Relaxed structures: amorphous SiO2/HfO2 with an oxide layer of 50% Mo and 50% Sr

Each slab has the added oxide between SiO2 below and HfO2 above. Learned potentials melted, quenched and relaxed it. DFT then relaxed only its middle, for up to 12 steps.

A slab (Hf24Mo4O112Si24Sr4), relaxed in r2SCAN:
168
Lattice="10.5 0 0 0 10.5 0 0 0 30" pbc="T T F"
O 4.412 6.795 5.284
O 7.144 5.593 5.385
O 6.762 8.245 5.423
O 9.366 8.758 5.432
O 7.743 0.365 5.618
O 1.712 7.989 5.614
O 1.966 5.513 5.82
Si 6.051 6.814 5.799
O 9.973 4.476 5.866
Si 2.872 6.86 6.004
Si 7.913 9.271 6.012
O 7.751 3.126 6.163
Si 8.308 4.665 6.189
O 5.55 1.588 6.293
Si 0.274 8.526 6.252
Si 7.18 1.645 6.493
Si 0.908 4.649 6.726
O 0.64 10.018 6.743
O 3.124 0.401 6.844
O 1.903 3.441 7.248
Si 4.538 0.977 7.411
O 5.881 6.712 7.411
O 10.245 7.582 7.451
O 8.402 5.485 7.586
O 3.268 7.054 7.582
Si 1.796 0.036 7.714
O 7.734 9.245 7.661
O 4.245 4.676 7.786
O 7.498 1.3 8.071
O 0.429 5.288 8.158
Si 4.544 6.226 8.169
Si 9.655 6.299 8.236
Si 3.195 3.532 8.261
O 5.365 10.351 8.262
O 4.045 2.17 8.369
O 1.057 1.199 8.608
Si 6.973 10.341 8.62
O 2.264 9.379 8.759
O 2.442 3.348 9.731
O 4.718 6.445 9.728
O 9.104 6.695 9.688
Si 1.664 1.911 9.953
O 7.37 10.28 10.168
Si 2.31 9.608 10.378
O 2.635 0.742 10.633
O 6.896 5.489 10.848
O 0.481 2.196 10.979
Si 8.262 6.37 11.032
Si 5.367 5.975 11.13
O 3.455 8.71 11.088
O 0.934 9.259 11.149
Si 7.231 0.845 11.449
O 5.866 1.6 11.426
O 8.557 1.751 11.725
O 4.215 4.947 11.725
O 1.412 5.804 11.697
O 7.851 7.794 11.706
O 9.287 5.64 12.031
O 5.445 7.216 12.143
Si 10.083 1.744 12.238
Si 2.816 5.424 12.468
Si 0.152 6.22 12.675
Si 3.581 8.396 12.701
O 7.324 10.249 12.726
O 10.445 0.28 12.842
Sr 4.066 1.993 12.759
Si 0.669 9.308 12.811
Mo 6.655 8.575 12.921
O 0.022 7.806 12.997
O 3.146 6.876 13.123
O 4.887 9.265 13.189
O 2.4 4.061 13.306
O 2.286 9.31 13.34
O 10.453 2.818 13.396
O 0.365 5.418 14.084
Si 0.954 3.878 14.186
O 7.188 8.108 14.434
O 6.926 5.343 14.464
O 5.42 2.504 14.691
O 0.353 9.379 14.954
O 3.673 0.46 15.11
O 3.83 8.184 15.316
O 1.206 3.269 15.608
O 3.619 5.389 15.617
Hf 2.188 9.441 15.632
O 8.937 3.805 15.717
Mo 4.84 1.521 16.018
Mo 7.543 4.838 15.98
Sr 10.087 1.541 16.189
Mo 3.824 6.821 16.512
Sr 9.852 7.808 16.616
O 6.185 0.623 16.804
O 1.922 7.687 16.813
O 1.639 0.317 16.935
O 6.406 3.815 16.939
O 5.516 6.996 17.002
O 3.796 2.381 17.122
O 8.034 6.246 17.1
Sr 1.953 3.953 17.81
O 3.316 6.102 18.302
O 8.148 9.076 18.376
O 8.192 1.968 18.531
O 0.438 5.87 18.537
O 0.459 1.943 18.601
Hf 6.811 7.413 18.708
O 0.317 8.987 18.683
O 5.636 9.11 18.718
O 2.912 9.084 18.791
Hf 1.557 0.18 18.938
Hf 6.91 0.286 18.927
O 5.669 1.998 18.942
Hf 6.842 3.606 18.96
O 6.034 5.503 18.99
Hf 1.788 7.386 19.034
O 3.329 3.875 19.913
O 8.531 4.022 19.935
O 8.473 7.111 19.958
O 3.127 0.626 20.123
Hf 9.649 2.104 20.094
Hf 9.862 5.529 20.209
Hf 4.406 5.599 20.203
Hf 9.438 8.995 20.17
Hf 4.34 9.098 20.247
O 8.403 0.257 20.347
Hf 4.3 2.196 20.347
O 3.185 7.251 20.54
O 0.388 0.271 20.65
O 5.718 7.423 20.603
O 5.678 0.239 20.713
O 0.403 3.795 20.7
O 0.458 7.358 20.707
O 5.749 3.788 20.763
O 9.782 2.069 22.33
O 9.781 5.568 22.33
O 9.781 9.069 22.33
O 4.529 2.071 22.354
O 4.528 5.57 22.353
O 4.527 9.069 22.354
O 1.81 2.062 22.539
O 7.055 2.072 22.537
O 1.809 5.564 22.536
O 7.055 5.569 22.538
O 1.81 9.065 22.539
O 7.053 9.07 22.54
Hf 0.696 0.314 22.818
Hf 5.94 0.321 22.835
Hf 0.696 3.814 22.815
Hf 5.94 3.819 22.836
Hf 0.695 7.315 22.815
Hf 5.94 7.318 22.835
Hf 3.276 2.063 23.937
Hf 8.533 2.069 23.918
Hf 3.275 5.564 23.935
Hf 8.533 5.568 23.917
Hf 3.276 9.063 23.937
Hf 8.531 9.068 23.917
O 4.571 0.318 24.309
O 9.823 0.319 24.285
O 4.571 3.817 24.311
O 9.826 3.815 24.286
O 4.571 7.315 24.31
O 9.825 7.319 24.284
O 2.127 0.313 24.358
O 7.384 0.322 24.352
O 2.128 3.814 24.353
O 7.386 3.821 24.354
O 2.128 7.313 24.353
O 7.386 7.318 24.352

A slab (Hf24Mo4O112Si24Sr4), relaxed in r2SCAN:
168
Lattice="10.5 0 0 0 10.5 0 0 0 30" pbc="T T F"
O 4.008 6.889 5.342
O 0.987 2.714 5.48
O 1.86 5.415 5.468
O 1.375 8.033 5.526
O 0.278 0.039 5.673
O 5.607 4.732 5.712
O 6.736 7.254 5.727
Si 2.464 6.873 5.939
O 9.162 8.438 5.88
Si 5.41 6.345 6.036
O 5.872 1.86 6.063
Si 0.933 4.253 6.101
O 9.908 4.815 6.207
Si 0.179 8.973 6.179
Si 1.073 1.298 6.332
O 6.916 9.828 6.325
Si 6.163 3.413 6.529
O 7.766 3.491 6.548
Si 7.649 8.38 6.518
O 2.594 0.757 6.553
Si 6.219 0.589 7.06
Si 8.824 4.387 7.348
O 1.383 4.031 7.631
O 5.21 6.527 7.635
O 2.664 7.051 7.559
O 4.829 0.07 7.756
O 0.377 8.959 7.777
O 0.527 1.597 7.862
Si 3.307 0.58 8.008
O 5.564 3.476 8.03
O 8.032 5.595 8.027
O 7.77 8.082 8.128
O 7.292 1.156 8.172
Si 3.836 6.4 8.486
O 3.392 2.081 8.63
Si 0.557 3.048 8.61
O 9.531 3.603 8.588
O 3.46 4.846 8.608
Si 4.21 3.451 8.894
O 2.446 10.055 8.97
Si 7.864 6.794 9.1
Si 1.065 9.284 9.199
Si 7.349 0.92 9.79
O 4.023 7.222 9.844
O 1.201 2.932 10.047
O 9.194 6.799 10.011
O 6.611 6.695 10.143
O 1.047 7.927 10.118
O 0.285 10.353 10.119
O 8.261 10.133 10.155
O 5.893 0.464 10.363
O 4.544 3.561 10.482
O 8.029 2.18 10.605
Si 5.228 7.078 10.92
Si 10.298 7.39 11.024
Si 9.555 10.129 11.114
Si 1.246 3.333 11.607
O 2.329 4.564 11.69
O 5.431 8.523 11.672
Si 3.977 4.363 11.786
O 9.613 8.669 11.827
Si 5.622 10.193 11.786
O 4.754 5.831 11.886
Si 8.93 2.276 11.979
O 10.144 3.374 11.981
O 9.593 0.803 12.207
O 0.201 6.346 12.158
O 4.219 0.415 12.265
O 1.958 2.146 12.465
O 6.819 10.428 12.815
O 4.213 3.394 13.055
O 7.968 2.533 13.252
Mo 3.412 1.568 13.516
Si 10.313 6.16 13.751
Sr 7.583 8.35 14.001
O 8.756 6.2 14.094
O 2.372 0.3 14.211
O 5.216 1.234 14.425
O 0.555 4.904 14.388
Mo 6.959 1.521 14.528
O 0.418 7.62 14.473
O 3.243 2.353 15.223
O 7.674 0.169 15.347
O 5.673 8.184 15.621
O 7.093 2.784 15.721
Sr 2.473 4.625 15.744
O 3.172 7.003 15.736
Sr 9.254 4.271 16.15
O 8.924 8.308 16.095
Hf 2.109 0.981 16.24
Mo 0.106 8.083 16.227
O 3.67 9.854 16.432
Mo 4.177 8.168 16.537
O 0.896 9.745 16.522
O 0.995 2.592 16.597
O 0.577 6.387 16.725
Sr 6.733 9.967 17.83
O 2.489 0.978 18.193
O 7.895 1.542 18.222
O 4.965 7.715 18.181
O 2.382 4.619 18.29
O 7.708 4.617 18.284
O 7.648 7.747 18.342
O 2.423 8.065 18.313
O 5.184 1.339 18.354
O 10.378 4.505 18.443
O 5.166 4.578 18.447
O 10.377 8.147 18.37
O 0.03 1.015 18.639
Hf 1.133 2.819 18.726
Hf 6.466 2.866 18.775
Hf 1.197 6.287 18.79
Hf 6.521 6.222 18.877
Hf 1.151 9.794 18.865
Hf 3.947 1.026 19.89
Hf 8.954 1.123 19.918
Hf 3.772 4.543 19.919
Hf 8.913 8.102 19.931
O 7.98 9.872 19.918
O 2.678 2.764 20.035
Hf 9.024 4.548 19.99
Hf 3.81 8.119 19.99
O 2.663 6.312 20.187
O 2.629 9.847 20.184
O 7.824 2.899 20.315
O 10.409 6.326 20.347
O 5.101 9.75 20.322
O 5.167 2.828 20.429
O 10.401 2.868 20.399
O 7.866 6.247 20.357
O 5.167 6.379 20.41
O 10.437 9.673 20.444
O 4.003 1.058 22.079
O 9.254 1.061 22.067
O 4.003 4.557 22.079
O 9.257 4.563 22.064
O 3.999 8.065 22.079
O 9.253 8.072 22.064
O 1.285 1.062 22.27
O 6.531 1.059 22.273
O 1.286 4.559 22.266
O 6.531 4.562 22.265
O 1.282 8.063 22.272
O 6.529 8.062 22.266
Hf 0.17 2.81 22.549
Hf 0.172 6.311 22.548
Hf 5.418 2.81 22.559
Hf 5.417 6.311 22.559
Hf 0.169 9.814 22.552
Hf 5.415 9.811 22.562
Hf 8.007 4.562 23.649
Hf 2.755 1.059 23.665
Hf 8.009 1.06 23.655
Hf 2.754 4.557 23.663
Hf 2.753 8.06 23.665
Hf 8.006 8.062 23.651
O 4.051 2.806 24.035
O 9.302 2.812 24.02
O 4.052 6.309 24.035
O 9.304 6.314 24.017
O 4.051 9.81 24.04
O 9.302 9.814 24.028
O 1.607 2.811 24.086
O 6.862 2.814 24.08
O 1.609 6.308 24.081
O 6.863 6.313 24.079
O 1.607 9.812 24.086
O 6.861 9.809 24.084

A slab (Hf24Mo4O112Si24Sr4), relaxed in r2SCAN:
168
Lattice="10.5 0 0 0 10.5 0 0 0 30" pbc="T T F"
O 7.545 0.778 5.222
O 10.329 0.141 5.338
O 1.851 8.677 5.449
O 4.796 1.503 5.566
O 2.276 0.732 5.715
O 6.737 3.185 5.734
O 2.401 5.958 5.667
O 8.548 8.969 5.945
Si 8.825 0.057 5.95
Si 6.364 1.635 5.979
O 4.416 7.71 5.951
Si 1.202 10.078 6.043
O 6.147 5.694 6.145
Si 2.773 7.508 6.103
O 2.776 3.269 6.226
Si 3.366 1.736 6.332
Si 2.027 4.667 6.635
O 0.393 4.509 6.681
Si 6.69 4.343 6.846
O 9.346 6.672 6.886
Si 5.548 6.995 6.907
Si 8.456 7.984 7.211
O 8.212 4.478 7.389
O 6.854 7.806 7.419
O 8.913 0.657 7.482
Si 9.656 5.201 7.497
O 6.475 1.238 7.561
O 0.888 9.844 7.633
O 2.497 7.604 7.702
O 3.584 1.217 7.848
O 5.593 3.934 7.988
O 2.55 5.073 8.123
O 4.798 6.534 8.267
Si 7.773 1.135 8.544
O 9.142 8.653 8.515
Si 3.217 6.475 8.613
Si 0.05 9.358 8.936
O 10.115 5.268 9.044
O 8.219 2.519 9.244
O 4.76 9.782 9.161
Si 4.162 0.721 9.293
Si 5.305 3.54 9.546
O 7.531 0.142 9.828
O 5.198 1.943 9.752
O 0.875 8.237 9.784
O 10.309 0.063 9.967
O 3.931 4.145 10.131
O 3.111 6.762 10.174
Sr 6.074 8.369 10.25
O 6.572 4.229 10.329
O 3.02 0.723 10.492
Si 10.407 4.929 10.588
Si 7.838 3.265 10.668
O 1.344 4.23 10.78
O 9.205 3.998 11.117
Si 0.724 7.751 11.31
Si 2.86 4.083 11.354
O 10.406 6.362 11.373
Si 7.447 0.54 11.466
Si 10.327 0.036 11.593
O 7.224 2.133 11.639
Si 3.411 6.842 11.793
Si 2.59 1.161 11.987
O 0.968 1.02 12.087
O 4.75 7.572 12.139
O 10.462 8.963 12.098
O 6.47 9.976 12.084
O 8.91 0.427 12.173
O 2.972 2.724 12.189
O 3.219 5.319 12.34
O 2.035 7.631 12.272
O 7.561 4.475 13.111
O 3.154 0.31 13.229
O 9.055 6.691 14.081
Sr 5.732 8.873 14.084
Mo 7.719 5.578 14.392
O 6.188 6.505 14.618
Sr 0.462 8.139 14.578
Si 2.822 0.332 14.908
O 1.178 0.005 14.976
O 3.19 1.982 15.085
O 3.881 9.627 15.258
O 5.009 4.126 15.36
O 1.882 4.329 15.896
Mo 3.521 3.501 16.049
O 7.758 4.769 16.018
O 2.212 7.668 16.119
O 6.889 10.294 16.092
O 9.354 1.41 16.225
Hf 5.703 5.858 16.704
O 2.645 0.304 16.816
O 10.375 6.397 16.847
O 7.645 7.285 16.831
O 5.075 7.72 16.811
Hf 0.585 0.361 16.945
Mo 7.798 0.936 17.022
O 9.905 9.05 16.953
O 3.802 5.292 17.119
Hf 1.926 6.023 17.194
Hf 3.556 8.848 17.179
O 6.949 2.395 17.264
Sr 9.592 3.873 17.51
O 3.89 2.683 17.6
Mo 9.1 7.533 17.691
O 1.027 2.095 17.786
O 6.005 5.443 18.612
O 2.629 7.359 18.573
O 8.448 0.505 18.707
Hf 2.82 1.359 18.727
O 4.29 10.212 18.747
O 1.401 10.25 18.834
O 9.094 5.947 18.919
O 1.345 5.048 19.068
O 8.589 8.318 19.281
O 9.632 2.863 20.126
O 5.644 7.961 20.071
O 2.344 2.605 20.182
Hf 5.408 6.08 20.323
Hf 1.97 6.726 20.364
Hf 8.67 1.14 20.578
Hf 0.877 3.743 20.584
Hf 8.966 6.857 20.639
O 0.373 8.011 20.583
Hf 4.96 9.698 20.605
Hf 1.537 9.677 20.732
O 3.083 8.354 20.85
O 3.291 0.345 21.105
O 6.801 0.383 21.07
O 3.499 5.631 21.091
O 10.339 0.334 21.177
O 0.056 5.61 21.214
O 7.181 5.921 21.171
O 1.653 4.226 22.814
O 5.154 4.226 22.811
O 8.656 4.228 22.809
O 1.646 9.477 22.806
O 5.155 9.476 22.806
O 8.665 9.478 22.806
O 1.653 1.504 23.001
O 5.154 1.501 23.002
O 8.656 1.504 22.998
O 1.651 6.752 23.003
O 5.152 6.751 23.003
O 8.653 6.754 22.998
Hf 3.401 0.39 23.29
Hf 6.907 0.389 23.288
Hf 10.404 0.385 23.292
Hf 3.4 5.637 23.296
Hf 6.904 5.638 23.293
Hf 10.401 5.635 23.294
Hf 1.653 2.97 24.396
Hf 5.154 2.973 24.393
Hf 8.656 2.971 24.392
Hf 1.65 8.224 24.391
Hf 5.153 8.223 24.39
Hf 8.655 8.223 24.389
O 3.403 1.824 24.817
O 6.905 1.824 24.816
O 10.403 1.82 24.819
O 3.403 4.266 24.769
O 6.905 4.265 24.764
O 10.399 4.263 24.768
O 3.402 7.077 24.818
O 6.904 7.076 24.817
O 10.4 7.072 24.819
O 3.399 9.517 24.758
O 6.906 9.516 24.758
O 10.404 9.515 24.769

A slab (Hf24Mo4O112Si24Sr4), relaxed in r2SCAN:
168
Lattice="10.5 0 0 0 10.5 0 0 0 30" pbc="T T F"
O 3.939 5.173 5.342
O 6.318 6.711 5.319
O 8.316 8.392 5.498
O 9.181 1.003 5.639
O 1.421 1.264 5.573
O 1.202 4.577 5.638
O 3.978 0.631 5.774
O 8.992 4.563 5.836
O 10.44 6.802 5.845
O 5.67 9.144 5.806
O 0.269 9.429 5.774
O 6.534 1.057 5.998
Si 5.37 5.598 6.011
Si 6.825 8.054 6.08
Si 0.126 0.5 6.157
O 6.305 4.277 6.167
Si 2.709 4.539 6.23
Si 9.786 8.22 6.204
Si 10.389 5.257 6.318
Si 5.329 0.082 6.448
Si 2.78 1.459 6.442
O 3.137 3.019 6.527
Si 7.97 1.132 6.721
Si 7.769 4.099 6.826
O 8.038 2.604 7.356
O 4.993 6.322 7.412
O 2.613 5.385 7.614
O 7.034 8.044 7.709
O 0.086 0.824 7.769
O 9.595 8.329 7.819
O 8.042 10.459 7.833
O 2.591 0.856 7.943
O 10.423 5.112 7.953
O 5.168 0.045 8.071
O 7.86 4.992 8.175
Si 8.206 8.943 8.398
Si 3.793 6.082 8.455
Si 1.27 0.757 8.87
Si 9.235 4.966 9.045
O 3.325 7.4 9.253
O 4.441 4.996 9.452
O 0.954 9.797 9.541
Si 5.08 0.25 9.683
O 9.638 3.554 9.756
O 1.246 1.941 9.917
O 8.742 9.102 9.969
O 6.576 0.551 10.23
O 4.2 1.521 10.28
O 8.927 5.984 10.295
O 4.56 9.37 10.414
Si 0.612 3.321 10.466
O 1.529 4.586 10.496
Si 10.291 9.175 10.539
Si 3.807 7.96 10.7
Si 5.019 5.191 10.923
O 6.602 5.003 11.02
O 0.31 7.807 11.28
O 4.723 6.754 11.368
Si 7.965 5.664 11.591
Si 4.345 2.349 11.698
Si 6.954 0.936 11.771
O 8.3 1.829 11.809
O 4.314 3.977 11.75
O 2.65 8.109 11.806
O 0.198 10.032 11.924
O 0.212 2.99 12.046
O 5.757 1.895 12.344
Si 1.231 8.82 12.427
O 8.652 4.482 12.479
Sr 1.144 5.643 12.524
O 7.678 6.935 12.533
Si 9.189 2.947 12.571
O 6.983 10.087 12.626
O 3.123 1.934 12.71
O 2.364 9.902 13.316
Hf 6.659 8.384 13.515
O 1.043 7.939 13.836
O 4.746 8.383 13.969
O 9.268 2.592 14.142
O 9.233 10.4 14.178
Mo 2.898 0.921 14.26
O 3.157 5.912 14.422
O 0.075 5.246 14.737
Hf 2.981 8.144 14.675
O 4.474 1.075 14.935
O 1.651 1.699 15.202
Mo 9.435 1.124 15.337
O 7.309 8.64 15.264
O 5.6 5.6 15.675
Sr 9.605 8.227 15.689
O 2.766 9.805 15.795
Mo 3.918 5.43 15.994
O 7.87 1.203 16.123
O 10.479 0.055 16.399
O 3.897 3.675 16.364
Mo 0.024 4.81 16.427
O 9.899 3.14 16.506
O 3.308 7.238 16.552
O 8.976 5.967 16.653
Sr 5.828 10.319 16.711
Sr 7.325 3.591 16.78
O 1.762 5.053 16.776
Hf 1.813 0.276 17.426
O 3.312 1.369 17.912
O 5.731 2.228 18.08
O 9.758 8.159 18.232
O 4.401 5.49 18.25
O 4.882 8.709 18.304
O 0.663 1.524 18.426
Hf 3.89 3.163 18.406
O 10.329 5.113 18.472
Hf 3.449 7.412 18.628
O 1.998 9.147 18.6
O 7.333 4.904 18.73
Hf 8.779 6.431 18.735
O 7.03 10.27 19.031
O 8.162 2.131 19.424
O 2.426 3.781 19.576
Hf 6.345 1.545 19.845
O 1.873 6.897 19.768
O 7.158 7.163 19.788
Hf 0.434 8.533 19.809
Hf 9.999 1.723 19.894
Hf 5.857 5.423 19.885
Hf 6.018 8.883 19.938
Hf 1.043 5.021 20.043
O 5.099 3.486 20.248
O 4.627 7.065 20.378
O 4.957 0.046 20.517
O 9.911 6.834 20.453
O 10.041 10.271 20.451
O 10.17 3.583 20.562
O 0.778 1.709 22.089
O 6.029 1.71 22.091
O 0.779 5.219 22.087
O 6.029 5.215 22.091
O 0.781 8.717 22.088
O 6.03 8.716 22.091
O 3.502 1.72 22.285
O 8.751 1.721 22.285
O 3.502 5.219 22.285
O 8.75 5.219 22.283
O 3.502 8.718 22.284
O 8.753 8.718 22.284
Hf 4.616 3.47 22.577
Hf 9.865 3.471 22.574
Hf 4.617 6.97 22.574
Hf 9.867 6.969 22.572
Hf 4.617 10.469 22.574
Hf 9.867 10.469 22.572
Hf 2.031 1.716 23.673
Hf 7.282 1.717 23.675
Hf 2.03 5.218 23.673
Hf 7.282 5.218 23.675
Hf 2.031 8.717 23.673
Hf 7.283 8.717 23.674
O 0.739 3.47 24.043
O 5.989 3.468 24.049
O 0.738 6.97 24.045
O 5.989 6.972 24.047
O 0.738 10.469 24.045
O 5.989 10.47 24.047
O 3.179 3.468 24.101
O 8.43 3.47 24.101
O 3.179 6.968 24.099
O 8.43 6.967 24.099
O 3.179 10.468 24.098
O 8.43 10.468 24.097

A slab (Hf24Mo4O112Si24Sr4), relaxed in r2SCAN:
168
Lattice="10.5 0 0 0 10.5 0 0 0 30" pbc="T T F"
O 1.486 5.811 5.18
O 2.027 2.975 5.436
O 1.448 0.438 5.473
O 0.643 8.482 5.536
O 9.312 0.175 5.854
O 3.98 1.221 5.851
O 10.128 4.132 5.933
Si 1.259 4.335 5.893
O 6.756 0.891 6.017
Si 1.515 7.2 6.089
O 5.111 9.277 6.097
Si 0.287 9.986 6.096
Si 2.407 1.551 6.169
O 3.102 7.544 6.303
Si 5.26 0.381 6.422
Si 8.188 0.898 6.829
Si 4.492 8.036 6.981
O 7.865 5.227 7.109
O 8.543 2.497 7.155
Si 9.067 4.085 7.188
O 5.612 6.841 7.176
O 1.867 4.511 7.396
O 0.76 6.857 7.495
O 0.387 9.993 7.719
O 2.063 1.444 7.8
O 5.217 0.581 8.022
Si 6.961 6.324 7.975
O 8.077 10.421 8.174
Si 0.943 5.465 8.316
O 10.018 4.666 8.439
O 7.754 7.709 8.408
O 4.125 8.691 8.437
Si 0.948 0.635 8.72
Si 4.861 9.972 9.13
Si 7.709 9.18 9.155
O 6.579 5.39 9.276
O 10.313 1.599 9.389
O 1.826 5.869 9.576
O 6.205 9.339 9.704
O 8.422 3.421 9.831
O 1.511 10.204 9.966
O 4.125 0.334 10.251
Si 9.787 2.755 10.413
Si 7.329 4.5 10.417
O 0.6 3.702 10.64
O 8.524 9.393 10.558
Si 1.736 6.347 11.097
O 6.29 3.535 11.226
O 2.399 7.837 11.216
O 2.749 2.409 11.337
O 8.125 5.613 11.287
Si 1.769 9.378 11.36
O 0.181 6.367 11.493
Si 3.616 1.048 11.602
O 7.231 0.999 11.648
Si 1.732 3.569 11.798
O 2.434 5.076 11.938
Si 7.817 10.01 11.923
O 9.404 2.413 11.968
Si 6.36 2.231 12.25
O 0.446 9.098 12.187
Si 9.314 6.042 12.288
O 2.719 10.364 12.263
O 4.857 1.622 12.442
O 6.583 9.047 12.365
O 9.015 7.405 13.098
O 1.018 3.153 13.197
O 8.85 9.995 13.173
Si 9.88 3.203 13.333
O 9.509 4.797 13.298
O 5.939 6.366 13.302
Si 9.931 8.785 13.407
O 6.716 2.873 13.667
Mo 6.042 8.032 13.825
Sr 4.525 4.492 14.059
O 4.487 8.724 14.168
O 9.162 2.604 14.63
O 0.152 8.521 14.795
O 7.175 8.289 15.125
O 3.489 1.641 15.179
O 2.241 4.734 15.151
O 0.869 1.065 15.451
Mo 7.475 2.665 15.574
Sr 2.681 8.157 15.606
O 4.461 6.289 15.792
O 7.046 1.054 15.891
O 6.008 3.89 15.923
Sr 9.169 7.194 16.244
Mo 2.286 1.283 16.342
O 10.277 4.907 16.284
Mo 1.445 4.813 16.686
O 8.161 3.172 17.08
O 1.854 6.51 17.146
O 2.663 10.136 17.05
O 2.206 3.048 17.174
Hf 5.505 5.442 17.158
O 7.024 6.698 17.386
Sr 7.653 10.156 18.262
O 4.051 5.175 18.655
O 9.003 7.994 18.749
O 1.262 1.194 18.832
O 6.404 1.608 18.768
O 9.073 1.439 18.919
O 1.432 4.71 18.855
O 6.547 4.656 18.912
O 3.811 8.246 18.93
O 1.262 8.326 18.93
O 3.735 1.28 19.026
O 9.112 4.799 19.023
Hf 2.384 2.854 19.313
Hf 7.778 2.978 19.288
Hf 7.855 6.367 19.257
Hf 2.442 6.634 19.264
Hf 2.456 9.998 19.26
O 6.163 9.876 20.159
Hf 5.248 1.251 20.359
O 6.221 6.691 20.408
Hf 10.264 8.333 20.426
Hf 10.281 1.175 20.454
Hf 10.426 4.747 20.528
Hf 5.135 4.77 20.472
Hf 5.016 8.337 20.545
O 0.976 6.511 20.648
O 0.98 2.962 20.709
O 1.025 10.023 20.706
O 6.267 3.045 20.811
O 3.715 3.223 20.814
O 3.693 6.474 20.934
O 3.707 10.002 20.942
O 9.027 9.987 20.894
O 8.982 3.054 20.968
O 8.981 6.55 20.977
O 4.874 1.285 22.598
O 10.121 1.294 22.586
O 4.878 4.787 22.596
O 10.123 4.792 22.59
O 4.878 8.28 22.601
O 10.126 8.289 22.59
O 2.347 1.28 22.782
O 7.594 1.295 22.79
O 2.348 4.779 22.784
O 7.596 4.797 22.795
O 2.352 8.279 22.789
O 7.596 8.292 22.793
Hf 3.464 3.032 23.075
Hf 8.71 3.044 23.075
Hf 3.466 6.528 23.079
Hf 8.711 6.543 23.079
Hf 3.464 10.031 23.08
Hf 8.709 10.044 23.073
Hf 0.874 1.282 24.17
Hf 6.126 1.29 24.183
Hf 0.875 4.78 24.173
Hf 6.125 4.79 24.185
Hf 0.876 8.28 24.174
Hf 6.127 8.287 24.188
O 10.082 3.04 24.546
O 10.079 10.044 24.544
O 2.023 3.029 24.597
O 4.831 3.039 24.552
O 7.274 3.041 24.605
O 2.021 6.527 24.598
O 4.828 6.532 24.561
O 7.274 6.543 24.611
O 10.08 6.538 24.552
O 2.019 10.03 24.597
O 4.828 10.037 24.559
O 7.271 10.041 24.602
